Relaxed structures: I4/mcm Ta5Si3(110) on R-3c TeO3(01-12)

2 cells of Ta5Si3(110) on 3 of TeO3(01-12), with [001] along [01-1-1]; the film is strained by +4.3% and +2.0% in the plane and −1.5% along its normal. The learned potential PET-MAD placed the film on the substrate, for up to three pairs of terminations. DFT then relaxed up to 6 Å on each side of the interface, with the rest of the substrate held and the rest of the film rigid, and the same atoms of each slab alone.

The interface (108 O, 24 Si, 40 Ta and 36 Te atoms), relaxed in r2SCAN+rVV10:
208
Lattice="0 5.1811 0 -14.6491 0 0 0 0 50.4" pbc="T T F"
O -12.841 4.127 7.671
O -7.958 4.127 7.671
O -3.075 4.127 7.671
O -11.181 2.418 8.842
O -6.298 2.418 8.842
O -1.415 2.418 8.842
O -10.513 5.045 8.945
O -5.63 5.045 8.945
O -0.747 5.045 8.945
Te -12.195 4.055 9.346
Te -7.312 4.055 9.346
Te -2.429 4.055 9.346
Te -9.78 1.45 9.695
Te -4.897 1.45 9.695
Te -0.014 1.45 9.695
O -13.001 0.573 9.98
O -8.118 0.573 9.98
O -3.235 0.573 9.98
O -13.738 3.06 10.075
O -8.855 3.06 10.075
O -3.972 3.06 10.075
O -11.514 3.898 11.212
O -6.631 3.898 11.212
O -1.748 3.898 11.212
O -10.563 1.294 11.379
O -5.68 1.294 11.379
O -0.796 1.294 11.379
O -13.793 4.711 12.538
O -8.91 4.711 12.538
O -4.027 4.711 12.538
O -13.081 2.102 12.554
O -8.198 2.102 12.554
O -3.315 2.102 12.554
Te -12.205 3.747 13.048
Te -7.322 3.747 13.048
Te -2.439 3.747 13.048
Te -14.645 1.151 13.127
Te -9.762 1.151 13.127
Te -4.879 1.151 13.127
O -11.33 0.186 13.603
O -6.447 0.186 13.603
O -1.564 0.186 13.603
O -10.644 2.777 13.603
O -5.761 2.777 13.603
O -0.878 2.777 13.603
O -13.963 1.013 14.878
O -9.08 1.013 14.878
O -4.197 1.013 14.878
O -12.894 3.604 14.878
O -8.011 3.604 14.878
O -3.128 3.604 14.878
O -11.33 1.84 16.153
O -6.447 1.84 16.153
O -1.564 1.84 16.153
O -10.644 4.431 16.153
O -5.761 4.431 16.153
O -0.878 4.431 16.153
Te -9.766 0.869 16.652
Te -4.883 0.869 16.652
Te 0 0.869 16.652
Te -12.208 3.459 16.652
Te -7.325 3.459 16.652
Te -2.442 3.459 16.652
O -13.772 2.487 17.151
O -8.889 2.487 17.151
O -4.005 2.487 17.151
O -13.085 5.078 17.151
O -8.202 5.078 17.151
O -3.319 5.078 17.151
O -10.453 0.724 18.426
O -5.57 0.724 18.426
O -0.687 0.724 18.426
O -11.521 3.314 18.426
O -6.638 3.314 18.426
O -1.755 3.314 18.426
O -13.085 1.551 19.701
O -8.202 1.551 19.701
O -3.319 1.551 19.701
O -13.772 4.141 19.701
O -8.889 4.141 19.701
O -4.005 4.141 19.701
Te -9.766 0.579 20.2
Te -4.883 0.579 20.2
Te 0 0.579 20.2
Te -12.208 3.17 20.2
Te -7.325 3.17 20.2
Te -2.442 3.17 20.2
O -10.644 2.198 20.699
O -5.761 2.198 20.699
O -0.878 2.198 20.699
O -11.33 4.788 20.699
O -6.447 4.788 20.699
O -1.564 4.788 20.699
O -13.963 0.434 21.974
O -9.08 0.434 21.974
O -4.197 0.434 21.974
O -12.894 3.025 21.974
O -8.011 3.025 21.974
O -3.128 3.025 21.974
O -11.33 1.261 23.249
O -6.447 1.261 23.249
O -1.564 1.261 23.249
O -10.644 3.852 23.249
O -5.761 3.852 23.249
O -0.878 3.852 23.249
Te -0.002 0.288 23.727
Te -12.209 2.883 23.74
Te -9.772 0.295 23.758
Te -4.879 0.296 23.753
Te -7.329 2.879 23.757
Te -2.441 2.88 23.764
O -13.066 4.515 24.235
O -13.752 1.884 24.271
O -8.912 1.927 24.253
O -4 1.904 24.266
O -8.209 4.504 24.267
O -3.326 4.501 24.283
O -0.718 0.174 25.49
O -11.469 2.685 25.522
O -10.492 0.164 25.633
O -5.521 0.285 25.598
O -1.799 2.723 25.573
O -6.632 2.779 25.557
O -8.067 0.832 26.544
O -13.847 3.341 26.451
O -4.26 3.239 26.675
O -8.954 3.433 26.726
O -12.971 0.641 26.916
O -3.086 0.583 26.94
Te -12.406 2.473 27.173
Te -0.051 5.046 27.232
Te -7.347 2.56 27.323
Te -4.802 4.919 27.278
Te -9.523 5.152 27.268
Te -2.472 2.382 27.376
O -0.716 1.622 27.808
O -6.475 4.274 27.801
O -10.045 1.611 28.307
O -10.952 4.362 28.331
O -5.347 1.188 28.563
O -4.178 4.317 29.134
O -8.686 4.682 29.126
O -1.448 4.041 29.255
O -13.657 3.095 29.639
Si -10.217 4.231 29.901
Si -10.211 1.743 29.988
Si -2.81 4.373 30.081
Si -2.825 1.697 30.237
Ta -5.17 0.6 30.483
Ta -0.584 2.977 30.85
Ta -7.969 0.387 30.969
Ta -12.357 2.947 31.035
Si -6.522 2.917 31.078
Si -13.789 0.481 31.221
Ta -11.196 0.341 31.902
Ta -9.053 2.947 32.046
Ta -1.702 0.385 32.097
Ta -3.934 3.068 32.061
Si -8.9 0.388 33.408
Si -4.116 0.413 33.356
Ta -6.498 1.684 33.438
Si -1.521 2.966 33.394
Ta -13.773 4.281 33.438
Ta -6.511 4.294 33.396
Ta -13.747 1.716 33.476
Si -11.36 3.021 33.459
Ta -11.205 0.412 34.834
Ta -1.72 0.4 34.838
Ta -9.024 2.975 34.834
Ta -3.897 2.967 34.813
Si -13.784 0.395 35.713
Si -6.46 2.986 35.713
Ta -7.972 0.393 35.896
Ta -4.946 0.395 35.896
Ta -12.27 2.986 35.896
Ta -0.647 2.983 35.896
Si -10.12 1.691 36.877
Si -2.796 1.692 36.882
Si -10.12 4.282 36.882
Si -2.795 4.282 36.877
Ta -12.27 0.395 37.862
Ta -0.648 0.394 37.863
Ta -7.973 2.984 37.863
Ta -4.945 2.986 37.862
Si -6.46 0.394 38.045
Si -13.784 2.984 38.045
Ta -9.028 0.395 38.941
Ta -3.892 0.393 38.937
Ta -11.216 2.983 38.937
Ta -1.704 2.986 38.941
Si -11.371 0.39 40.329
Si -1.553 0.394 40.327
Si -8.878 2.985 40.327
Si -4.046 2.98 40.329
Ta -13.785 1.679 40.351
Ta -6.462 1.695 40.351
Ta -13.787 4.286 40.351
Ta -6.46 4.269 40.351
Ta -9.002 0.39 41.722
Ta -3.921 0.396 41.722
Ta -11.246 2.987 41.722
Ta -1.677 2.981 41.722
Ta -12.418 0.396 42.64
Ta -0.503 0.392 42.636
Ta -7.827 2.983 42.636
Ta -5.093 2.987 42.64
Si -6.46 0.391 42.735
Si -13.785 2.981 42.735

The strained slab of I4/mcm Ta5Si3(110) alone (24 Si and 40 Ta atoms), relaxed in r2SCAN+rVV10:
64
Lattice="0 5.1811 0 -14.6491 0 0 0 0 25.92" pbc="T T F"
Si -10.071 1.663 6.594
Si -2.747 1.662 6.594
Si -10.071 4.253 6.594
Si -2.747 4.253 6.594
Si -13.734 0.367 7.622
Ta -7.947 0.367 7.592
Ta -4.871 0.367 7.593
Ta -12.195 2.958 7.593
Si -6.409 2.957 7.622
Ta -0.623 2.958 7.592
Ta -11.181 0.367 8.598
Ta -1.637 0.367 8.598
Ta -8.961 2.958 8.598
Ta -3.857 2.958 8.598
Si -8.832 0.367 9.999
Si -3.986 0.367 9.999
Ta -13.734 1.675 9.998
Ta -6.409 1.65 9.999
Si -11.31 2.958 9.999
Si -1.508 2.958 9.999
Ta -13.733 4.241 9.998
Ta -6.409 4.265 9.998
Ta -11.168 0.366 11.422
Ta -1.65 0.368 11.422
Ta -8.975 2.959 11.422
Ta -3.843 2.957 11.422
Si -13.734 0.368 12.289
Si -6.41 2.958 12.289
Ta -7.922 0.365 12.472
Ta -4.896 0.367 12.472
Ta -12.22 2.958 12.472
Ta -0.597 2.956 12.472
Si -10.07 1.663 13.453
Si -2.746 1.664 13.458
Si -10.07 4.255 13.458
Si -2.745 4.254 13.453
Ta -12.22 0.368 14.439
Ta -0.599 0.366 14.439
Ta -7.923 2.957 14.439
Ta -4.895 2.958 14.439
Si -6.41 0.366 14.621
Si -13.734 2.957 14.621
Ta -8.978 0.367 15.517
Ta -3.842 0.365 15.514
Ta -11.166 2.956 15.514
Ta -1.653 2.958 15.517
Si -11.321 0.362 16.905
Si -1.503 0.367 16.903
Ta -13.735 1.651 16.928
Ta -6.412 1.668 16.928
Si -8.828 2.957 16.903
Si -3.996 2.953 16.905
Ta -6.411 4.242 16.928
Ta -13.737 4.258 16.928
Ta -8.952 0.363 18.299
Ta -3.871 0.369 18.299
Ta -11.196 2.959 18.299
Ta -1.627 2.953 18.299
Ta -12.368 0.368 19.217
Ta -0.453 0.364 19.213
Ta -7.777 2.955 19.213
Ta -5.043 2.959 19.217
Si -6.41 0.363 19.311
Si -13.735 2.953 19.311
